Relaxed point defects in Sr2HfO4 (I4/mmm)

Each is one defect in a periodic cell, named by the atoms that it adds and removes. Nearby atoms may have rearranged, and its site needn't be the most stable one. Unless it was free, the lattice is the bulk crystal's, which may come from another functional.

One O vacancy (Hf9O35Sr18), relaxed in r2SCAN:
62
Lattice="-6.1355 -6.1355 -6.3723 -6.1355 6.1355 -6.3723 6.1355 6.1355 -6.3723" pbc="T T T"
O -3.901 3.901 -14.853
Sr -2.041 2.041 -14.647
Sr -6.135 2.054 -14.623
Sr -2.054 6.135 -14.623
O -6.135 4.105 -12.956
O -4.105 6.135 -12.956
Hf -4.09 4.09 -12.771
Hf -8.176 0 -12.729
Hf -4.095 0 -12.729
Hf 0 0 -12.703
O -8.161 2.045 -12.653
O -4.11 2.045 -12.653
O -2.045 4.11 -12.653
Hf 0 4.095 -12.729
O -2.045 8.161 -12.653
Hf 0 8.176 -12.729
O -10.232 0 -12.549
O -2.038 0 -12.549
O 0 2.038 -12.549
O 0 10.232 -12.549
Sr -2.108 2.108 -10.872
Sr -6.135 2.031 -10.833
Sr -2.031 6.135 -10.833
O -4.214 4.214 -10.694
O -7.948 0 -10.637
O -4.323 0 -10.637
O 0 4.323 -10.637
O 0 7.948 -10.637
O -2.235 -2.235 -8.481
O -2.235 2.235 -8.481
O 2.235 2.235 -8.481
O -6.135 -2.26 -8.43
O -6.135 2.26 -8.43
O -2.26 6.135 -8.43
O 2.26 6.135 -8.43
Sr -4.094 -4.094 -8.275
Sr -4.081 0 -8.251
Sr -4.094 4.094 -8.275
Sr 0 4.081 -8.251
Sr 4.094 4.094 -8.275
Sr 0 0 -8.188
O -6.135 0 -6.617
O -2.031 0 -6.584
O 0 2.031 -6.584
O 0 6.135 -6.617
Hf -2.046 -2.046 -6.398
Hf -2.046 2.046 -6.398
Hf 2.046 2.046 -6.398
O -4.09 -2.025 -6.281
O -4.09 2.025 -6.281
O -2.025 4.09 -6.281
O 2.025 4.09 -6.281
Sr -4.027 -4.027 -4.499
Sr -4.105 0 -4.461
Sr 0 0 -4.45
Sr -4.027 4.027 -4.499
Sr 4.027 4.027 -4.499
Sr 0 4.105 -4.461
O -1.922 -1.922 -4.322
O -1.922 1.922 -4.322
O 1.922 1.922 -4.322
O 0 0 -1.986
